Relaxed surfaces of Al18Mo9GeMgZn7 (P1)

Miller indices refer to the conventional cell with roughly a = 20.5 Å, b = 5.3 Å, c = 4.9 Å, alpha = 90.0°, beta = 94.7°, gamma = 82.5°. A slab's termination, or an adsorbate's site, needn't be the most stable one. Unless it was free, the lattice is the bulk crystal's, which may come from another functional.

A (100) slab (18 Al, 1 Ge, 1 Mg, 9 Mo and 7 Zn atoms), relaxed in r2SCAN with the first 20 atoms held:
36
Lattice="4.9324 0 0 0.0021 5.3374 0 0 0 32.5222" pbc="T T F"
Al 0.409 1.323 11.81
Mo 2.881 2.669 11.787
Al 0.406 3.998 11.786
Zn 2.865 5.336 11.792
Al 1.874 1.335 14.026
Zn 4.346 2.667 14.024
Al 1.869 4.001 14.018
Mo 4.332 5.335 14.03
Zn 0.861 0 16.243
Al 3.335 1.329 16.245
Al 3.332 4.006 16.241
Mo 0.87 2.668 16.294
Mo 2.297 0 18.503
Al 4.766 1.327 18.502
Al 2.301 2.669 18.501
Al 4.764 4.011 18.498
Mo 3.727 2.671 20.714
Zn 3.738 0.003 20.756
Al 1.266 1.333 20.762
Al 1.261 4.012 20.754
Mg 2.433 1.367 6.934
Al 4.887 0.131 7.229
Ge 2.441 3.928 7.348
Mo 0.007 2.79 7.481
Al 3.895 1.374 9.515
Zn 1.45 2.627 9.594
Al 3.896 4.031 9.558
Mo 1.421 5.316 9.551
Mo 0.26 0.003 22.968
Al 2.702 1.335 23.017
Zn 0.212 2.672 22.96
Al 2.7 4.006 23.013
Mo 1.705 2.672 25.065
Al 4.209 1.383 25.228
Al 4.208 3.961 25.225
Zn 1.794 0.003 25.393

A (100) slab (18 Al, 1 Ge, 1 Mg, 9 Mo and 7 Zn atoms), relaxed in r2SCAN with the first 20 atoms held:
36
Lattice="4.9324 0 0 0.0021 5.3374 0 0 0 32.5292" pbc="T T F"
Al 3.662 1.322 11.777
Mo 1.193 2.655 11.789
Al 3.669 3.993 11.785
Zn 1.208 5.325 11.783
Al 0.193 1.326 14
Zn 2.656 2.658 14.002
Al 0.198 3.987 14.004
Mo 2.665 5.327 14.053
Al 1.625 1.331 16.257
Mo 4.092 2.658 16.262
Al 1.629 3.985 16.261
Al 4.096 5.327 16.26
Al 3.054 1.332 18.513
Zn 0.601 2.661 18.515
Al 3.061 3.991 18.521
Mo 0.59 5.329 18.473
Al 4.522 1.318 20.722
Mo 2.056 2.666 20.739
Al 4.527 3.993 20.746
Zn 2.061 5.332 20.738
Zn 3.139 5.324 7.137
Al 0.727 1.368 7.307
Al 0.729 3.944 7.309
Mo 3.23 2.656 7.456
Al 2.23 1.32 9.515
Al 2.233 3.99 9.519
Zn 4.71 2.656 9.568
Mo 4.676 5.324 9.553
Zn 3.477 2.626 22.942
Al 1.038 1.369 23.018
Al 1.041 4.027 22.976
Mo 3.517 5.315 22.968
Mo 4.928 2.783 25.044
Ge 2.498 3.928 25.192
Al 0.039 0.126 25.299
Mg 2.496 1.363 25.606

A (302) slab (90 Al, 5 Ge, 5 Mg, 45 Mo and 35 Zn atoms), relaxed in r2SCAN with the first 36 atoms held:
180
Lattice="5.3374 0 0 0.0141 44.3643 0 0 0 23.6416" pbc="T T F"
Al 0.107 2.046 11.82
Mo 2.788 2.043 11.822
Al 3.993 4.544 11.788
Al 1.327 4.571 11.836
Mo 2.667 6.987 11.817
Zn 5.333 6.998 11.803
Al 1.332 9.442 11.829
Al 3.998 9.437 11.82
Zn 5.334 11.879 11.826
Al 1.323 14.361 11.828
Al 4.007 14.359 11.823
Mo 2.667 16.805 11.798
Zn 5.336 16.838 11.826
Al 1.33 19.286 11.835
Al 3.993 19.266 11.821
Ge 1.381 24.228 11.823
Mg 4.08 24.228 11.822
Mo 2.617 26.708 11.779
Zn 5.284 26.779 11.792
Al 1.334 29.172 11.809
Al 3.996 29.192 11.822
Mo 2.67 31.632 11.822
Zn 5.339 31.62 11.833
Al 1.341 34.058 11.828
Al 4.002 34.06 11.834
Mo 2.672 36.545 11.826
Al 5.341 36.542 11.827
Al 1.346 39.023 11.814
Al 4.005 39.028 11.823
Mo 2.679 41.463 11.828
Zn 5.345 41.46 11.831
Al 1.341 43.885 11.809
Mo 2.665 11.922 11.855
Mo 2.616 21.74 11.863
Zn 5.283 21.68 11.852
Al 4.006 43.912 11.858
Mg 4.183 26.255 7
Al 0.095 4.106 7.093
Zn 5.257 28.829 7.136
Zn 0.007 8.966 7.168
Zn 5.333 13.851 7.159
Zn 5.321 18.776 7.173
Zn 5.256 23.571 7.209
Zn 5.338 33.596 7.171
Al 5.346 38.558 7.177
Zn 0.015 43.431 7.168
Al 1.401 1.515 7.277
Al 1.409 6.586 7.29
Al 3.984 6.589 7.284
Al 1.382 11.468 7.342
Al 3.957 11.469 7.339
Al 1.362 16.387 7.319
Al 3.949 16.39 7.311
Al 3.917 21.247 7.331
Al 1.368 31.196 7.345
Al 3.937 31.226 7.33
Al 1.391 36.077 7.344
Al 3.954 36.075 7.346
Al 1.401 41.049 7.298
Al 3.97 41.059 7.313
Al 3.971 1.604 7.365
Mo 2.783 4.141 7.432
Al 1.352 21.294 7.359
Ge 1.55 26.307 7.358
Mo 2.676 9.055 7.487
Mo 2.664 13.973 7.509
Mo 2.647 18.866 7.491
Mo 2.6 23.789 7.512
Mo 2.631 28.8 7.455
Mo 2.667 33.685 7.486
Mo 2.678 38.6 7.477
Mo 2.691 43.53 7.498
Mg 1.357 3.095 9.52
Mo 5.296 5.567 9.538
Al 1.329 8.049 9.55
Al 4 22.76 9.529
Mo 0.128 25.281 9.548
Al 2.805 25.305 9.542
Al 1.341 27.773 9.536
Al 4.022 27.771 9.496
Zn 2.615 0.563 9.635
Mo 5.286 0.594 9.605
Ge 4.01 3.107 9.563
Zn 2.619 5.644 9.553
Al 4.002 8.032 9.552
Zn 2.668 10.498 9.625
Mo 5.336 10.481 9.569
Al 1.327 12.933 9.568
Al 4.002 12.933 9.566
Al 2.662 15.403 9.598
Mo 5.331 15.397 9.581
Al 1.318 17.882 9.562
Al 3.992 17.878 9.552
Zn 2.652 20.333 9.627
Mo 5.321 20.31 9.578
Al 1.333 22.792 9.6
Zn 2.666 30.222 9.604
Mo 5.333 30.213 9.572
Al 1.333 32.666 9.565
Al 3.999 32.667 9.569
Zn 2.671 35.118 9.614
Mo 5.339 35.136 9.601
Al 1.349 37.592 9.56
Al 4.002 37.593 9.563
Mo 5.347 40.028 9.557
Zn 2.679 40.074 9.596
Al 1.341 42.49 9.55
Al 4.013 42.512 9.576
Zn 2.616 3.534 14.011
Mo 5.287 3.495 14.039
Zn 2.669 8.397 14.037
Zn 2.663 18.217 14.033
Al 1.334 25.658 14.045
Zn 2.654 28.121 14.008
Zn 2.676 37.971 14.038
Mg 1.353 1 14.123
Ge 4.007 0.989 14.08
Al 4.001 5.945 14.065
Al 1.33 5.968 14.091
Mo 5.337 8.414 14.077
Al 1.33 10.839 14.1
Al 4.004 10.839 14.096
Al 2.665 13.314 14.053
Mo 5.333 13.321 14.07
Al 1.324 15.785 14.084
Al 4 15.785 14.08
Mo 5.33 18.235 14.073
Al 1.338 20.676 14.11
Al 4.02 20.677 14.149
Al 2.806 23.144 14.101
Mo 0.129 23.168 14.096
Al 4.002 25.689 14.115
Mo 5.324 28.138 14.067
Al 1.324 30.581 14.075
Al 3.992 30.586 14.086
Zn 2.666 33.017 14.055
Mo 5.335 33.068 14.093
Al 1.344 35.497 14.089
Al 3.997 35.497 14.091
Mo 5.344 37.958 14.051
Al 1.338 40.415 14.096
Al 4.011 40.431 14.094
Zn 2.63 42.816 14.09
Mo 5.308 42.885 14.105
Mo 2.662 14.739 16.142
Mo 2.601 24.654 16.133
Mo 2.65 29.575 16.143
Mo 2.68 4.932 16.156
Mo 2.67 9.851 16.171
Mo 2.628 19.64 16.183
Mo 2.669 34.491 16.175
Mo 2.686 39.41 16.16
Mo 2.795 44.322 16.21
Al 3.971 2.492 16.276
Al 1.387 7.438 16.31
Al 3.961 7.426 16.296
Al 1.372 12.323 16.34
Al 3.96 12.326 16.337
Al 1.364 17.243 16.31
Al 3.932 17.214 16.327
Ge 1.558 22.14 16.287
Al 1.356 27.153 16.282
Al 3.919 27.199 16.309
Al 1.376 32.04 16.331
Al 3.946 32.039 16.339
Al 1.397 37.016 16.308
Al 3.958 37.016 16.311
Al 1.4 2.584 16.362
Zn 5.255 24.879 16.435
Al 1.42 41.878 16.36
Al 3.994 41.876 16.366
Zn 0.003 5.037 16.473
Zn 5.337 9.94 16.489
Zn 5.333 14.853 16.491
Zn 5.255 19.61 16.502
Zn 5.324 29.67 16.464
Al 5.338 34.54 16.472
Zn 0.016 39.496 16.484
Al 0.108 44.348 16.55
Mg 4.189 22.189 16.642

A (100) slab with H added as an adsorbate (36 Al, 2 Ge, 1 H, 2 Mg, 18 Mo and 14 Zn atoms), relaxed in r2SCAN with the first 56 atoms held:
73
Lattice="-4.9303 5.3374 0 -4.9345 -5.3374 0 0 0 32.5222" pbc="T T F"
Zn -8.072 0.003 5.878
Zn -3.14 0.003 5.878
Al -5.659 -3.954 6.044
Al -5.66 -1.376 6.046
Al -5.657 1.383 6.044
Al -5.658 3.961 6.046
Mo -3.23 -2.666 6.206
Mo -3.228 2.672 6.206
Zn -4.722 -2.665 8.312
Al -7.167 -1.331 8.259
Al -2.235 -1.331 8.259
Mo -9.605 0.003 8.304
Mo -4.673 0.003 8.304
Al -7.164 1.335 8.255
Al -2.231 1.335 8.255
Zn -4.72 2.672 8.312
Al -8.606 -1.326 10.519
Al -3.674 -1.326 10.519
Zn -6.127 0.003 10.516
Zn -1.194 0.003 10.516
Al -8.599 1.333 10.511
Al -3.667 1.333 10.511
Mo -6.14 -2.667 10.558
Mo -6.138 2.671 10.558
Al -5.1 -4.01 12.77
Al -2.634 -2.669 12.772
Al -5.103 -1.327 12.774
Mo -7.568 0 12.769
Mo -2.635 0 12.769
Al -5.098 1.327 12.77
Al -2.632 2.669 12.772
Al -5.101 4.011 12.774
Mo -4.064 -2.669 14.979
Al -6.535 -1.332 15.031
Al -1.603 -1.332 15.031
Zn -9.004 0 15.029
Zn -4.072 0 15.029
Al -6.53 1.329 15.027
Al -1.598 1.329 15.027
Mo -4.062 2.668 14.979
Zn -5.521 -2.671 17.248
Mo -5.534 -0.003 17.242
Mo -0.602 -0.003 17.242
Al -7.991 1.335 17.247
Al -3.059 1.335 17.247
Zn -5.519 2.667 17.248
Al -7.998 -1.337 17.255
Al -3.065 -1.337 17.255
Al -4.525 -4.015 19.462
Mo -6.986 -2.668 19.485
Al -4.528 -1.34 19.486
Zn -7.002 -0.002 19.481
Zn -2.07 -0.002 19.481
Al -4.523 1.323 19.462
Mo -6.984 2.669 19.485
Al -4.526 3.998 19.486
Al -5.976 -3.969 21.749
Zn -3.471 -2.703 21.689
Al -5.973 -1.31 21.719
Mo -8.442 -0.016 21.716
Mo -3.519 -0.016 21.719
Al -5.953 1.373 21.749
Zn -3.48 2.636 21.674
Al -5.981 4.025 21.721
Mo -4.925 -2.6 23.815
Mo -4.905 2.816 23.798
Ge -7.406 -1.391 23.946
Al -4.915 -5.233 24.005
Ge -2.478 -1.356 23.986
Al -4.951 0.14 24.038
Mg -7.391 1.394 24.29
Mg -2.511 1.392 24.36
H -5.532 -3.713 25.11

A (100) slab with H added as an adsorbate (36 Al, 2 Ge, 1 H, 2 Mg, 18 Mo and 14 Zn atoms), relaxed in r2SCAN with the first 56 atoms held:
73
Lattice="-4.9303 5.3374 0 -4.9345 -5.3374 0 0 0 32.5222" pbc="T T F"
Mg -7.43 1.365 5.681
Mg -2.498 1.365 5.681
Al -4.979 -5.208 5.978
Al -4.977 0.13 5.978
Ge -7.425 -1.412 6.098
Ge -2.493 -1.412 6.098
Mo -4.927 -2.549 6.23
Mo -4.925 2.789 6.23
Al -5.972 -3.964 8.265
Zn -3.484 -2.711 8.343
Al -5.97 -1.307 8.308
Mo -8.445 -0.022 8.301
Mo -3.513 -0.022 8.301
Al -5.969 1.373 8.265
Zn -3.482 2.626 8.343
Al -5.968 4.031 8.308
Mo -6.986 -2.668 10.537
Al -4.528 -1.34 10.536
Zn -7.002 -0.002 10.542
Zn -2.07 -0.002 10.542
Mo -6.984 2.669 10.537
Al -4.526 3.998 10.536
Al -4.525 -4.015 10.56
Al -4.523 1.323 10.56
Zn -5.521 -2.671 12.774
Al -7.998 -1.337 12.768
Al -3.065 -1.337 12.768
Mo -5.534 -0.003 12.78
Mo -0.602 -0.003 12.78
Al -7.991 1.335 12.776
Al -3.059 1.335 12.776
Zn -5.519 2.667 12.774
Mo -4.064 -2.669 15.044
Al -6.535 -1.332 14.991
Al -1.603 -1.332 14.991
Zn -9.004 0 14.993
Zn -4.072 0 14.993
Al -6.53 1.329 14.995
Al -1.598 1.329 14.995
Mo -4.062 2.668 15.044
Al -5.103 -1.327 17.248
Al -5.101 4.011 17.248
Al -5.1 -4.01 17.252
Al -2.634 -2.669 17.251
Mo -7.568 0 17.253
Mo -2.635 0 17.253
Al -5.098 1.327 17.252
Al -2.632 2.669 17.251
Mo -6.14 -2.667 19.464
Al -8.606 -1.326 19.504
Al -3.674 -1.326 19.504
Zn -6.127 0.003 19.506
Zn -1.194 0.003 19.506
Al -8.599 1.333 19.512
Al -3.667 1.333 19.512
Mo -6.138 2.671 19.464
Zn -4.724 -2.666 21.715
Al -2.236 -1.337 21.741
Mo -9.6 -0.005 21.732
Mo -4.667 0.01 21.731
Al -7.164 1.339 21.746
Zn -4.723 2.671 21.712
Al -7.157 -1.322 21.76
Al -2.221 1.324 21.764
Mo -3.208 -2.666 23.791
Mo -3.243 2.671 23.825
Al -5.658 -3.948 23.978
Al -5.658 -1.383 23.975
Al -5.688 1.37 23.968
Al -5.69 3.974 23.964
Zn -8.04 0.004 24.152
Zn -3.11 0.001 24.153
H -4.605 2.679 25.019

A (100) slab with H added as an adsorbate (36 Al, 2 Ge, 1 H, 2 Mg, 18 Mo and 14 Zn atoms), relaxed in r2SCAN with the first 56 atoms held:
73
Lattice="-4.9303 5.3374 0 -4.9345 -5.3374 0 0 0 32.5222" pbc="T T F"
Mg -7.43 1.365 5.681
Mg -2.498 1.365 5.681
Al -4.979 -5.208 5.978
Al -4.977 0.13 5.978
Ge -7.425 -1.412 6.098
Ge -2.493 -1.412 6.098
Mo -4.927 -2.549 6.23
Mo -4.925 2.789 6.23
Al -5.972 -3.964 8.265
Zn -3.484 -2.711 8.343
Al -5.97 -1.307 8.308
Mo -8.445 -0.022 8.301
Mo -3.513 -0.022 8.301
Al -5.969 1.373 8.265
Zn -3.482 2.626 8.343
Al -5.968 4.031 8.308
Mo -6.986 -2.668 10.537
Al -4.528 -1.34 10.536
Zn -7.002 -0.002 10.542
Zn -2.07 -0.002 10.542
Mo -6.984 2.669 10.537
Al -4.526 3.998 10.536
Al -4.525 -4.015 10.56
Al -4.523 1.323 10.56
Zn -5.521 -2.671 12.774
Al -7.998 -1.337 12.768
Al -3.065 -1.337 12.768
Mo -5.534 -0.003 12.78
Mo -0.602 -0.003 12.78
Al -7.991 1.335 12.776
Al -3.059 1.335 12.776
Zn -5.519 2.667 12.774
Mo -4.064 -2.669 15.044
Al -6.535 -1.332 14.991
Al -1.603 -1.332 14.991
Zn -9.004 0 14.993
Zn -4.072 0 14.993
Al -6.53 1.329 14.995
Al -1.598 1.329 14.995
Mo -4.062 2.668 15.044
Al -5.103 -1.327 17.248
Al -5.101 4.011 17.248
Al -5.1 -4.01 17.252
Al -2.634 -2.669 17.251
Mo -7.568 0 17.253
Mo -2.635 0 17.253
Al -5.098 1.327 17.252
Al -2.632 2.669 17.251
Mo -6.14 -2.667 19.464
Al -8.606 -1.326 19.504
Al -3.674 -1.326 19.504
Zn -6.127 0.003 19.506
Zn -1.194 0.003 19.506
Al -8.599 1.333 19.512
Al -3.667 1.333 19.512
Mo -6.138 2.671 19.464
Zn -4.716 -2.661 21.706
Al -7.145 -1.32 21.747
Mo -9.604 -0.002 21.726
Mo -4.669 0.015 21.731
Al -7.17 1.342 21.747
Zn -4.716 2.678 21.714
Al -2.223 -1.334 21.751
Al -2.231 1.334 21.769
Mo -3.226 -2.66 23.799
Mo -3.259 2.636 23.851
Al -5.637 -3.94 23.966
Al -5.665 -1.362 23.976
Al -5.711 1.383 23.962
Al -5.658 3.96 24.008
Zn -8.077 -0.016 24.135
Zn -3.052 -0.028 24.139
H -4.09 1.525 25.022

A (100) slab with N added as an adsorbate (36 Al, 2 Ge, 2 Mg, 18 Mo, 1 N and 14 Zn atoms), relaxed in r2SCAN with the first 56 atoms held:
73
Lattice="-4.9303 5.3374 0 -4.9345 -5.3374 0 0 0 32.5222" pbc="T T F"
Zn -8.072 0.003 5.878
Zn -3.14 0.003 5.878
Al -5.659 -3.954 6.044
Al -5.66 -1.376 6.046
Al -5.657 1.383 6.044
Al -5.658 3.961 6.046
Mo -3.23 -2.666 6.206
Mo -3.228 2.672 6.206
Zn -4.722 -2.665 8.312
Al -7.167 -1.331 8.259
Al -2.235 -1.331 8.259
Mo -9.605 0.003 8.304
Mo -4.673 0.003 8.304
Al -7.164 1.335 8.255
Al -2.231 1.335 8.255
Zn -4.72 2.672 8.312
Al -8.606 -1.326 10.519
Al -3.674 -1.326 10.519
Zn -6.127 0.003 10.516
Zn -1.194 0.003 10.516
Al -8.599 1.333 10.511
Al -3.667 1.333 10.511
Mo -6.14 -2.667 10.558
Mo -6.138 2.671 10.558
Al -5.1 -4.01 12.77
Al -2.634 -2.669 12.772
Al -5.103 -1.327 12.774
Mo -7.568 0 12.769
Mo -2.635 0 12.769
Al -5.098 1.327 12.77
Al -2.632 2.669 12.772
Al -5.101 4.011 12.774
Mo -4.064 -2.669 14.979
Al -6.535 -1.332 15.031
Al -1.603 -1.332 15.031
Zn -9.004 0 15.029
Zn -4.072 0 15.029
Al -6.53 1.329 15.027
Al -1.598 1.329 15.027
Mo -4.062 2.668 14.979
Zn -5.521 -2.671 17.248
Mo -5.534 -0.003 17.242
Mo -0.602 -0.003 17.242
Al -7.991 1.335 17.247
Al -3.059 1.335 17.247
Zn -5.519 2.667 17.248
Al -7.998 -1.337 17.255
Al -3.065 -1.337 17.255
Al -4.525 -4.015 19.462
Mo -6.986 -2.668 19.485
Al -4.528 -1.34 19.486
Zn -7.002 -0.002 19.481
Zn -2.07 -0.002 19.481
Al -4.523 1.323 19.462
Mo -6.984 2.669 19.485
Al -4.526 3.998 19.486
Al -5.982 -3.972 21.724
Zn -3.457 -2.689 21.691
Al -5.989 -1.292 21.706
Mo -8.464 -0.009 21.735
Mo -3.507 -0.021 21.711
Zn -3.466 2.624 21.68
Al -5.988 4.001 21.723
Al -5.95 1.359 21.755
Mo -4.887 2.71 23.779
Mo -4.921 -2.595 23.857
Ge -7.467 -1.36 23.946
Ge -2.496 -1.358 24.018
Al -4.974 5.247 24.029
Al -4.889 0.088 24.119
Mg -7.348 1.357 24.307
Mg -2.482 1.376 24.693
N -5.32 -3.922 25.059

A (100) slab with N added as an adsorbate (36 Al, 2 Ge, 2 Mg, 18 Mo, 1 N and 14 Zn atoms), relaxed in r2SCAN with the first 56 atoms held:
73
Lattice="-4.9303 5.3374 0 -4.9345 -5.3374 0 0 0 32.5222" pbc="T T F"
Mg -7.43 1.365 5.681
Mg -2.498 1.365 5.681
Al -4.979 -5.208 5.978
Al -4.977 0.13 5.978
Ge -7.425 -1.412 6.098
Ge -2.493 -1.412 6.098
Mo -4.927 -2.549 6.23
Mo -4.925 2.789 6.23
Al -5.972 -3.964 8.265
Zn -3.484 -2.711 8.343
Al -5.97 -1.307 8.308
Mo -8.445 -0.022 8.301
Mo -3.513 -0.022 8.301
Al -5.969 1.373 8.265
Zn -3.482 2.626 8.343
Al -5.968 4.031 8.308
Mo -6.986 -2.668 10.537
Al -4.528 -1.34 10.536
Zn -7.002 -0.002 10.542
Zn -2.07 -0.002 10.542
Mo -6.984 2.669 10.537
Al -4.526 3.998 10.536
Al -4.525 -4.015 10.56
Al -4.523 1.323 10.56
Zn -5.521 -2.671 12.774
Al -7.998 -1.337 12.768
Al -3.065 -1.337 12.768
Mo -5.534 -0.003 12.78
Mo -0.602 -0.003 12.78
Al -7.991 1.335 12.776
Al -3.059 1.335 12.776
Zn -5.519 2.667 12.774
Mo -4.064 -2.669 15.044
Al -6.535 -1.332 14.991
Al -1.603 -1.332 14.991
Zn -9.004 0 14.993
Zn -4.072 0 14.993
Al -6.53 1.329 14.995
Al -1.598 1.329 14.995
Mo -4.062 2.668 15.044
Al -5.103 -1.327 17.248
Al -5.101 4.011 17.248
Al -5.1 -4.01 17.252
Al -2.634 -2.669 17.251
Mo -7.568 0 17.253
Mo -2.635 0 17.253
Al -5.098 1.327 17.252
Al -2.632 2.669 17.251
Mo -6.14 -2.667 19.464
Al -8.606 -1.326 19.504
Al -3.674 -1.326 19.504
Zn -6.127 0.003 19.506
Zn -1.194 0.003 19.506
Al -8.599 1.333 19.512
Al -3.667 1.333 19.512
Mo -6.138 2.671 19.464
Zn -4.745 -2.665 21.693
Al -7.172 -1.337 21.732
Al -2.209 -1.321 21.739
Mo -9.617 0.014 21.742
Mo -4.659 -0.007 21.716
Zn -4.726 2.67 21.72
Al -7.143 1.335 21.786
Al -2.228 1.327 21.769
Mo -3.212 2.687 23.804
Mo -3.235 -2.538 23.874
Al -5.661 -3.878 23.991
Al -5.749 -1.334 23.96
Al -5.565 1.345 24.017
Al -5.44 3.991 24.081
Zn -8.043 0.098 24.177
Zn -3.216 0.174 24.324
N -2.186 -1.489 24.929
